Relaxed structures from a DFT study of these cases:
- Os (P63/mmc)
- pseudomorphic Os on Fe(110)

They can include metastable forms and reference structures, such as a clean host or a free molecule. Learned potentials proposed many of the starting structures, and made any amorphous part.

Whole layers (Fe8Os, net moment 17.2 μB), relaxed in PBEsol with the first 2 atoms held:
9
Lattice="2.4133 0 0 1.6088 2.2752 0 0 0 35.2376" pbc="T T F"
Fe 0 0 1.952
Fe 0.804 1.138 3.923
Fe 1.609 2.275 5.897
Fe 0.804 1.137 7.856
Fe 1.608 2.274 9.825
Fe 3.216 1.137 11.797
Fe 2.407 0.002 13.777
Fe 0.804 1.136 15.749
Os 1.949 2.033 17.873

Whole layers (Fe8Os, net moment 17.8 μB), relaxed in rev-vdW-DF2 with the first 2 atoms held:
9
Lattice="2.436 0 0 1.624 2.2967 0 0 0 35.5701" pbc="T T F"
Fe 0 0 1.971
Fe 0.812 1.148 3.96
Fe 1.625 2.296 5.956
Fe 0.814 1.147 7.934
Fe 1.627 2.295 9.92
Fe 0.816 1.146 11.912
Fe 1.633 2.29 13.91
Fe 0.815 1.147 15.902
Os 2.115 0.228 18.047

Whole layers (Fe8Os, net moment 18.7 μB), relaxed in RPBE with the first 2 atoms held:
9
Lattice="2.4775 0 0 1.6517 2.3358 0 0 0 36.1758" pbc="T T F"
Fe 0 0 2.004
Fe 0.826 1.168 4.027
Fe 2.476 0.001 6.065
Fe 3.301 1.17 8.085
Fe 2.473 0.003 10.107
Fe 3.297 1.173 12.136
Fe 2.472 0.004 14.17
Fe 3.286 1.182 16.207
Os 2.22 0.185 18.369

Whole layers (Fe8Os, net moment 21.8 μB), relaxed in r2SCAN+rVV10 with the first 2 atoms held:
9
Lattice="2.4723 0 0 1.6482 2.3309 0 0 0 36.1" pbc="T T F"
Fe 0 0 2
Fe 0.824 1.165 4.019
Fe 1.649 2.33 6.036
Fe 0.826 1.163 8.053
Fe 1.652 2.327 10.072
Fe 0.829 1.16 12.089
Fe 1.655 2.324 14.099
Fe 0.833 1.157 16.133
Os 1.659 2.32 18.269

Whole layers (Fe8Os2, net moment 21.1 μB), relaxed in r2SCAN+rVV10 with the first 2 atoms held:
10
Lattice="2.4723 0 0 1.6482 2.3309 0 0 0 36.1" pbc="T T F"
Fe 0 0 2
Fe 0.824 1.165 4.019
Fe 2.472 0 6.036
Fe 3.295 1.166 8.054
Fe 2.468 0.002 10.072
Fe 3.291 1.168 12.092
Fe 1.649 2.328 14.105
Fe 0.853 1.143 16.109
Os 1.773 2.24 18.256
Os 2.954 1.406 20.423

Whole layers (Fe8Os2, net moment 16.9 μB), relaxed in PBEsol with the first 2 atoms held:
10
Lattice="2.4133 0 0 1.6088 2.2752 0 0 0 35.2376" pbc="T T F"
Fe 0 0 1.952
Fe 0.804 1.138 3.923
Fe 1.61 2.275 5.897
Fe 0.807 1.137 7.856
Fe 1.612 2.274 9.824
Fe 0.806 1.138 11.797
Fe 2.411 0.004 13.773
Fe 3.193 1.157 15.745
Os 2.041 0.265 17.859
Os 0.896 1.073 20.104

Whole layers (Fe8Os2, net moment 17.5 μB), relaxed in rev-vdW-DF2 with the first 2 atoms held:
10
Lattice="2.436 0 0 1.624 2.2967 0 0 0 35.5701" pbc="T T F"
Fe 0 0 1.971
Fe 0.812 1.148 3.96
Fe 2.433 0.002 5.956
Fe 3.242 1.152 7.934
Fe 2.426 0.007 9.919
Fe 3.233 1.159 11.911
Fe 2.412 0.017 13.908
Fe 3.199 1.183 15.9
Os 2.082 0.251 18.043
Os 0.926 1.065 20.288

Whole layers (Fe8Os2, net moment 18.6 μB), relaxed in RPBE with the first 2 atoms held:
10
Lattice="2.4775 0 0 1.6517 2.3358 0 0 0 36.1758" pbc="T T F"
Fe 0 0 2.004
Fe 0.826 1.168 4.027
Fe 2.477 0 6.064
Fe 3.303 1.168 8.084
Fe 4.128 2.335 10.104
Fe 3.299 1.169 12.135
Fe 2.466 0.006 14.175
Fe 3.269 1.19 16.209
Os 2.281 0.136 18.387
Os 1.108 0.964 20.605

Whole layers (Fe8Os2, net moment 21.1 μB), relaxed in r2SCAN+rVV10 with the first 2 atoms held:
10
Lattice="2.4723 0 0 1.6482 2.3309 0 0 0 36.1" pbc="T T F"
Fe 0 0 2
Fe 0.824 1.165 4.019
Fe 2.471 0.001 6.036
Fe 3.293 1.168 8.054
Fe 2.47 0.002 10.072
Fe 3.294 1.167 12.092
Fe 2.462 0.007 14.104
Fe 3.257 1.193 16.108
Os 2.336 0.096 18.256
Os 1.155 0.93 20.423

Whole layers (Fe8Os3, net moment 21.2 μB), relaxed in r2SCAN+rVV10 with the first 2 atoms held:
11
Lattice="2.4723 0 0 1.6482 2.3309 0 0 0 36.1" pbc="T T F"
Fe 0 0 2
Fe 0.824 1.165 4.019
Fe 2.47 0.001 6.036
Fe 3.292 1.167 8.055
Fe 2.468 0.001 10.075
Fe 3.291 1.166 12.092
Fe 2.459 0.005 14.109
Fe 3.26 1.186 16.113
Os 2.365 0.069 18.264
Os 1.197 0.895 20.489
Os 2.388 0.055 22.669

Whole layers (Fe8Os3, net moment 16.9 μB), relaxed in PBEsol with the first 2 atoms held:
11
Lattice="2.4133 0 0 1.6088 2.2752 0 0 0 35.2376" pbc="T T F"
Fe 0 0 1.952
Fe 0.804 1.138 3.923
Fe 1.61 2.275 5.896
Fe 0.806 1.137 7.857
Fe 1.612 2.274 9.825
Fe 0.808 1.136 11.798
Fe 1.618 2.27 13.776
Fe 3.21 1.145 15.742
Os 2.041 0.266 17.869
Os 0.902 1.072 20.131
Os 2.148 1.894 22.416

Whole layers (Fe8Os3, net moment 17.6 μB), relaxed in rev-vdW-DF2 with the first 2 atoms held:
11
Lattice="2.436 0 0 1.624 2.2967 0 0 0 35.5701" pbc="T T F"
Fe 0 0 1.971
Fe 0.812 1.148 3.96
Fe 2.434 0.002 5.955
Fe 3.245 1.151 7.934
Fe 2.431 0.004 9.919
Fe 3.241 1.155 11.908
Fe 2.427 0.007 13.907
Fe 3.219 1.171 15.896
Os 2.096 0.243 18.054
Os 0.949 1.055 20.324
Os 2.204 1.887 22.617

Whole layers (Fe8Os3, net moment 18.7 μB), relaxed in RPBE with the first 2 atoms held:
11
Lattice="2.4775 0 0 1.6517 2.3358 0 0 0 36.1758" pbc="T T F"
Fe 0 0 2.004
Fe 0.826 1.168 4.027
Fe 1.654 2.334 6.066
Fe 0.829 1.165 8.084
Fe 1.657 2.332 10.105
Fe 0.831 1.164 12.133
Fe 1.655 2.333 14.175
Fe 3.291 1.176 16.21
Os 2.386 0.064 18.402
Os 1.225 0.886 20.677
Os 2.491 1.741 22.947

Whole layers (Fe8Os3, net moment 21.3 μB), relaxed in r2SCAN+rVV10 with the first 2 atoms held:
11
Lattice="2.4723 0 0 1.6482 2.3309 0 0 0 36.1" pbc="T T F"
Fe 0 0 2
Fe 0.824 1.165 4.019
Fe 1.65 2.33 6.036
Fe 0.829 1.163 8.055
Fe 1.658 2.326 10.074
Fe 0.834 1.161 12.092
Fe 2.469 0.005 14.109
Fe 3.261 1.194 16.112
Os 2.382 0.067 18.265
Os 1.215 0.894 20.506
Os 2.477 1.748 22.726

Whole layers (Fe8Os, net moment 12.7 μB), relaxed in PBEsol with the first 2 atoms held:
9
Lattice="2.4133 0 0 1.6088 2.2752 0 0 0 35.2376" pbc="T T F"
Fe 0 0 1.952
Fe 0.804 1.138 3.923
Fe 2.412 0.001 5.895
Fe 3.215 1.139 7.854
Fe 2.408 0.003 9.825
Fe 3.211 1.141 11.803
Fe 2.392 0.013 13.783
Os 2.848 1.397 15.932
Fe 2.39 0.015 18.081

Whole layers (Fe8Os, net moment 13.2 μB), relaxed in rev-vdW-DF2 with the first 2 atoms held:
9
Lattice="2.436 0 0 1.624 2.2967 0 0 0 35.5701" pbc="T T F"
Fe 0 0 1.971
Fe 0.812 1.148 3.96
Fe 0.001 0 5.954
Fe 0.813 1.149 7.933
Fe 2.436 0.001 9.922
Fe 3.247 1.15 11.922
Fe 2.421 0.012 13.924
Os 2.951 1.36 16.099
Fe 1.687 2.254 18.276

Whole layers (Fe8Os, net moment 13.9 μB), relaxed in RPBE with the first 2 atoms held:
9
Lattice="2.4775 0 0 1.6517 2.3358 0 0 0 36.1758" pbc="T T F"
Fe 0 0 2.004
Fe 0.826 1.168 4.027
Fe 2.474 0.001 6.065
Fe 3.297 1.171 8.085
Fe 2.468 0.004 10.114
Fe 3.291 1.173 12.153
Fe 2.46 0.008 14.197
Os 3.234 1.212 16.403
Fe 2.453 0.013 18.593

Whole layers (Fe8Os, net moment 15.7 μB), relaxed in r2SCAN+rVV10 with the first 2 atoms held:
9
Lattice="2.4723 0 0 1.6482 2.3309 0 0 0 36.1" pbc="T T F"
Fe 0 0 2
Fe 0.824 1.165 4.019
Fe 2.471 0.001 6.035
Fe 3.293 1.168 8.053
Fe 2.467 0.004 10.07
Fe 3.29 1.171 12.084
Fe 2.465 0.006 14.094
Os 3.287 1.173 16.255
Fe 2.463 0.008 18.406
